Relaxed point defects in Li2SiAgGaS5 (P21)

Each is one defect in a periodic cell, named by the atoms that it adds and removes. Nearby atoms may have rearranged, and its site needn't be the most stable one. Unless it was free, the lattice is the bulk crystal's, which may come from another functional.

P in place of one S atom (Ag8Ga8Li16PS39Si8, charge +1), loosely relaxed in r2SCAN:
80
Lattice="-3.2336 6.3571 9.9438 3.2336 6.3571 -9.9438 -12.7891 0 0.0506" pbc="T T T"
Ag -5.342 6.374 -8.155
Ag 1.018 6.393 -8.189
S -1.307 5.329 -7.904
S -7.677 5.359 -7.883
S -10.746 5.549 -5.856
S -4.357 5.518 -5.85
Li -8.471 6.334 -5.902
Li -2.096 6.324 -5.944
Li -1.003 9.603 -4.154
Li -1.05 3.083 -3.986
Li -7.482 3.176 -3.994
Ga 1.196 6.415 -4.003
S 1.193 8.702 -4.047
Li -7.786 9.676 -3.952
S -0.984 5.565 -3.88
Ga -5.16 6.34 -3.896
S -7.362 5.676 -3.801
P -4.583 8.625 -3.608
S -2.594 8.457 -2.689
Si -2.14 6.349 -2.235
S -4.067 5.46 -2.073
S -10.409 5.736 -2.097
S -8.201 2.176 -1.971
Si -8.337 6.432 -2
S -8.173 8.514 -1.986
S -1.698 2.144 -1.927
Ag -4.093 2.932 -1.776
Ag -10.532 3.194 -1.723
Ag -10.489 9.575 -1.743
Ag -4.95 9.982 -1.529
S -1.111 6.052 -0.457
S -7.534 5.532 -0.301
S -1.14 11.794 -0.327
S -7.488 11.89 -0.319
Li -5.274 0.034 0.043
Li -1.004 3.443 0.022
Li -5.269 6.271 0.003
Li -11.502 6.389 0.008
Li -1.207 9.394 -0.002
Li -11.698 12.706 0.038
Li -7.581 3.135 0.143
Li -7.585 9.506 0.108
S -5.294 2.392 0.339
S -11.657 8.767 0.337
S -11.61 2.406 0.409
S -5.33 8.657 0.458
Ag -8.608 6.343 1.831
Ag -2.247 6.375 1.804
S -2.293 2.59 2.035
Si -4.38 3.263 1.991
S -4.524 5.338 2.046
Si -10.823 9.642 2.047
Si -10.782 3.269 2.123
S -10.95 5.344 2.096
S -2.376 8.918 2.136
Si -4.442 9.613 2.093
S -8.774 8.887 2.151
S -8.728 2.532 2.339
S -5.283 2.436 3.775
S -11.804 8.837 3.828
S -11.807 2.455 3.881
S -5.402 8.823 3.881
Ga -13.992 3.235 4.011
Li -5.301 6.353 4.033
Ga -13.963 9.623 4.022
Ga -7.58 9.604 3.99
S -13.986 5.52 4.11
S -7.551 5.512 4.099
Li -11.728 6.374 4.061
Ga -7.429 3.218 4.169
S -8.445 8.72 5.88
S -1.994 8.724 5.882
Ga -2.021 6.444 5.961
Ga -8.418 6.452 5.954
S -4.202 5.667 6.149
S -10.601 5.681 6.155
S -13.644 5.75 7.877
S -7.268 5.858 7.863
Si -5.151 6.429 7.964
Si -11.576 6.463 7.955

P in place of one S atom (Ag8Ga8Li16PS39Si8, charge +3), loosely relaxed in r2SCAN:
80
Lattice="-3.2336 6.3571 9.9438 3.2336 6.3571 -9.9438 -12.7891 0 0.0506" pbc="T T T"
Ag 0.97 6.372 -8.22
Ag -5.509 6.431 -7.983
S -1.359 5.342 -7.885
Li -8.467 6.325 -6.077
S -10.72 5.509 -5.947
Li -2.181 6.34 -5.925
S -4.465 5.564 -5.78
Li -7.499 3.162 -4.203
Ga 1.062 6.346 -4.156
S 1.211 8.627 -4.155
Li -1.063 9.507 -4.108
Li -7.488 9.631 -4.103
Li -0.933 3.157 -4.028
S -5.268 8.773 -3.961
S -1.085 5.61 -3.861
Ga -5.217 6.509 -3.872
S -7.502 5.815 -3.762
S -10.655 5.532 -2.209
S -1.75 2.155 -2.08
S -8.244 2.294 -2.141
S -4.067 5.754 -2.065
Si -8.73 6.351 -2.123
S -1.783 8.515 -2.1
Ag -10.937 9.823 -2.067
Si -1.983 6.445 -2.041
Ag -4.041 3.204 -1.798
Ag -4.1 9.574 -1.782
Ag -10.634 2.978 -1.696
P -8.696 8.213 -0.828
S -1.197 5.56 -0.329
S -1.052 11.919 -0.32
S -7.865 6.302 -0.186
S -7.51 12.26 -0.242
Li -11.727 6.083 -0.065
Li -1.628 9.658 -0.077
Li -5.119 0.104 0.016
Li -1.209 3.164 0.003
S -10.72 8.427 0.001
Li -7.541 2.161 0.128
Li -5.128 6.385 0.063
S -5.237 2.484 0.278
S -5.23 8.761 0.329
S -11.725 2.386 0.419
Li -7.215 10.015 0.387
Ag -2.287 6.324 1.802
S -10.942 11.54 1.853
Si -4.471 3.287 2.036
S -10.964 5.346 2.041
Si -10.516 9.537 1.985
S -2.413 2.549 2.081
Si -10.83 3.264 2.082
S -4.617 5.359 2.107
S -2.368 8.872 2.063
Si -4.415 9.631 2.054
S -8.765 2.61 2.207
S -8.483 8.948 2.285
Ag -8.802 6.444 2.436
S -11.751 8.697 3.544
S -5.441 2.42 3.802
S -11.819 2.452 3.847
Ga -13.994 3.232 3.941
S -5.314 8.832 3.879
Ga -13.922 9.595 3.892
Ga -7.563 3.255 4.074
S -13.964 5.504 4.067
Li -11.7 6.271 4.076
Li -5.214 6.38 4.117
Ga -7.429 9.656 4.216
S -7.446 5.52 4.26
S -1.911 8.714 5.771
Ga -2.032 6.449 5.874
S -8.452 8.739 5.984
Ga -8.38 6.455 6.093
S -4.151 5.603 6.156
S -10.566 5.668 6.201
S -13.631 5.846 7.827
S -7.201 5.751 7.919
Si -5.128 6.443 7.924
Si -11.573 6.576 7.894
Li -14.87 6.416 9.875

P in place of one S atom (Ag8Ga8Li16PS39Si8, charge +2, atomic moments summing to 0.6 μB), loosely relaxed in r2SCAN:
80
Lattice="-3.2336 6.3571 9.9438 3.2336 6.3571 -9.9438 -12.7891 0 0.0506" pbc="T T T"
Ag 1.008 6.32 -8.2
Ag -5.382 6.401 -8.147
S -7.713 5.293 -7.915
S -1.315 5.344 -7.885
S -2.193 8.819 -6.072
S -10.76 5.465 -5.86
Li -8.498 6.291 -5.942
Li -2.151 6.351 -5.941
S -4.415 5.568 -5.847
Li -7.423 9.721 -4.155
Li -1.091 3.121 -4.031
Ga 1.128 6.136 -3.976
S -5.255 8.735 -3.995
Li -1.253 9.606 -3.987
Li -7.454 3.139 -3.931
S -1.072 5.623 -3.853
Ga -5.25 6.45 -3.94
S -11.096 8.482 -3.865
S -7.466 5.667 -3.815
P -9.271 8.611 -2.764
Si -8.674 6.45 -2.191
S -10.575 5.474 -2.052
S -4.061 5.74 -2.102
S -1.822 2.157 -2.011
Si -1.985 6.415 -2.016
S -1.742 8.483 -2.025
S -8.09 2.182 -1.863
Ag -4.038 9.581 -1.815
Ag -10.489 2.937 -1.745
Ag -4.139 3.19 -1.702
Ag -10.412 10.017 -1.072
S -7.637 6.252 -0.402
S -1.18 5.503 -0.327
S -7.6 11.765 -0.302
S -1.106 11.88 -0.335
Li -11.721 6.218 0.041
Li -5.179 6.384 -0.013
Li -1.097 9.496 0.033
Li -5.343 12.688 0.034
Li -11.711 0.042 0.059
Li -1.188 3.113 0.073
Li -7.437 3.539 0.082
Li -7.446 9.342 0.162
S -5.166 8.757 0.292
S -11.69 2.387 0.372
S -5.289 2.408 0.387
S -11.593 8.616 0.457
Ag -2.241 6.343 1.799
Ag -8.705 6.393 1.921
Si -10.773 3.254 2.022
Si -4.403 9.631 2.027
S -8.695 2.594 2.09
Si -4.451 3.27 2.088
S -10.963 5.322 2.087
S -4.579 5.344 2.064
S -2.343 8.882 2.099
S -2.391 2.486 2.234
S -8.728 8.934 2.224
Si -10.791 9.584 2.155
S -11.712 2.415 3.803
S -5.393 8.818 3.801
S -11.779 8.796 3.912
Ga -13.844 3.235 3.977
Ga -7.609 3.251 4.028
Li -5.343 6.356 4.043
Ga -13.966 9.544 3.997
S -13.972 5.489 4.126
S -7.604 5.536 4.107
Li -11.707 6.343 4.076
Ga -7.535 9.647 4.061
Ga -2.089 6.42 5.926
S -2.036 8.69 5.854
Ga -8.405 6.479 6.01
S -8.391 8.758 5.95
S -4.237 5.639 6.14
S -10.598 5.734 6.179
S -7.269 5.752 7.874
S -13.66 5.885 7.876
Si -5.201 6.445 7.945
Si -11.542 6.473 7.993

P in place of one S atom (Ag8Ga8Li16PS39Si8, atomic moments summing to 0.5 μB), loosely relaxed in r2SCAN:
80
Lattice="-3.2336 6.3571 9.9438 3.2336 6.3571 -9.9438 -12.7891 0 0.0506" pbc="T T T"
Ag 0.996 6.389 -8.151
Ag -5.396 6.412 -8.126
S -7.711 5.346 -7.863
S -1.325 5.341 -7.891
P -8.578 8.689 -6.203
S -4.366 5.529 -5.86
Li -2.092 6.33 -5.897
S -10.759 5.529 -5.832
Li -8.45 6.176 -5.796
S -5.188 8.695 -4.078
S 1.154 8.716 -4.092
Li -7.468 3.121 -4.014
Li -1.093 3.159 -4.043
Ga -5.205 6.411 -3.953
Ga 1.179 6.443 -3.986
Li -1.095 9.516 -4.043
Li -7.423 9.489 -3.931
S -0.987 5.634 -3.798
S -7.357 5.588 -3.725
S -10.435 5.735 -2.072
S -4.029 5.741 -2.091
S -8.262 2.149 -2.023
S -1.837 2.165 -2.043
Si -8.364 6.428 -1.975
Si -1.961 6.445 -2.015
S -8.265 8.505 -2.004
S -1.853 8.521 -2.046
Ag -10.576 3.196 -1.799
Ag -4.16 3.202 -1.796
Ag -10.602 9.547 -1.796
Ag -4.175 9.558 -1.8
S -7.526 5.568 -0.275
S -1.125 5.568 -0.318
S -7.543 11.912 -0.299
S -1.134 11.926 -0.317
Li -7.492 3.178 -0.012
Li -1.13 3.165 0.011
Li -11.66 6.362 0.026
Li -5.265 6.354 0.001
Li -7.54 9.521 0.032
Li -1.137 9.529 -0.002
Li -11.656 12.696 0.029
Li -5.281 12.695 0.009
S -11.637 2.389 0.344
S -5.263 2.378 0.309
S -11.667 8.753 0.347
S -5.278 8.75 0.318
Ag -8.6 6.398 1.836
Ag -2.244 6.369 1.793
Si -10.768 3.298 2.023
Si -4.437 3.262 2.011
S -4.573 5.339 2.042
Si -10.831 9.626 2.045
Si -4.441 9.623 2.019
S -8.689 2.599 2.073
S -2.381 2.568 2.085
S -10.917 5.372 2.067
S -8.762 8.927 2.129
S -2.374 8.917 2.093
S -5.402 2.447 3.798
S -11.815 8.822 3.828
S -5.417 8.809 3.802
Ga -13.95 3.233 3.996
Ga -7.562 3.241 3.964
Li -5.322 6.331 4.04
Ga -13.992 9.602 4.007
Ga -7.583 9.602 3.989
S -13.995 5.531 4.104
S -7.588 5.526 4.094
Li -11.735 6.337 4.055
Ga -2.06 6.42 5.944
S -8.431 8.698 5.888
S -2.063 8.705 5.851
Ga -8.448 6.413 5.988
S -4.232 5.635 6.144
S -10.626 5.623 6.161
S -13.679 5.733 7.863
S -7.274 5.744 7.855
Si -11.611 6.428 7.947
Si -5.201 6.446 7.928

P in place of one S atom (Ag8Ga8Li16PS39Si8, charge -1), relaxed in r2SCAN:
80
Lattice="-3.2336 6.3571 9.9438 3.2336 6.3571 -9.9438 -12.7891 0 0.0506" pbc="T T T"
Ag -5.403 6.375 -8.096
Ag 1.021 6.394 -8.127
S -1.303 5.352 -7.862
S -7.727 5.344 -7.825
Li -2.087 6.35 -5.882
S -10.757 5.539 -5.807
S -4.345 5.535 -5.844
Li -8.464 6.319 -5.793
S -5.199 8.71 -4.1
S 1.192 8.718 -4.056
Li -7.454 9.554 -4.099
Li -7.447 3.129 -4.006
Li -1.081 3.177 -4.015
Ga -5.264 6.421 -3.957
Li -1.07 9.507 -4.023
Ga 1.195 6.436 -3.938
S -7.361 5.544 -3.758
S -0.998 5.655 -3.789
S -10.423 5.736 -2.065
S -4.052 5.768 -2.084
S -8.273 2.16 -2.039
S -1.853 2.165 -2.032
Si -8.319 6.522 -1.975
Si -1.984 6.462 -2.011
S -1.893 8.541 -2.037
P -8.049 8.596 -2.045
Ag -10.585 3.233 -1.772
Ag -4.168 3.243 -1.779
Ag -4.263 9.536 -1.787
Ag -10.277 9.453 -1.653
S -7.566 5.461 -0.299
S -1.124 5.588 -0.32
S -1.138 11.929 -0.311
S -7.513 11.978 -0.271
Li -7.532 3.107 0.011
Li -1.12 3.189 0.003
Li -11.629 6.377 0.002
Li -5.38 6.371 0.003
Li -1.158 9.53 0.008
Li -11.647 12.683 0.045
Li -5.243 12.695 0.02
Li -7.554 9.579 0.073
S -11.663 2.376 0.336
S -5.245 2.378 0.327
S -11.691 8.779 0.366
S -5.288 8.77 0.38
Ag -8.607 6.377 1.765
Ag -2.217 6.389 1.8
Si -10.841 3.264 2.036
Si -4.417 3.276 2.017
S -4.544 5.351 2.03
S -8.768 2.566 2.117
S -2.345 2.582 2.109
S -10.96 5.34 2.07
S -2.354 8.929 2.13
Si -10.843 9.622 2.068
Si -4.424 9.63 2.063
S -8.772 8.916 2.155
S -11.804 2.446 3.817
S -5.387 2.47 3.8
S -5.411 8.818 3.841
S -11.812 8.804 3.853
Ga -13.969 3.238 4.049
Ga -7.566 3.241 3.969
Li -5.328 6.33 4.031
Ga -13.971 9.615 4.046
Ga -7.585 9.613 4.002
S -13.995 5.529 4.128
S -7.601 5.533 4.076
Li -11.725 6.326 4.068
S -8.414 8.705 5.906
S -2.058 8.699 5.871
Ga -8.448 6.422 5.982
Ga -2.046 6.414 5.989
S -10.615 5.649 6.167
S -4.229 5.64 6.15
S -7.272 5.733 7.846
S -13.664 5.712 7.888
Si -5.207 6.445 7.933
Si -11.606 6.442 7.958
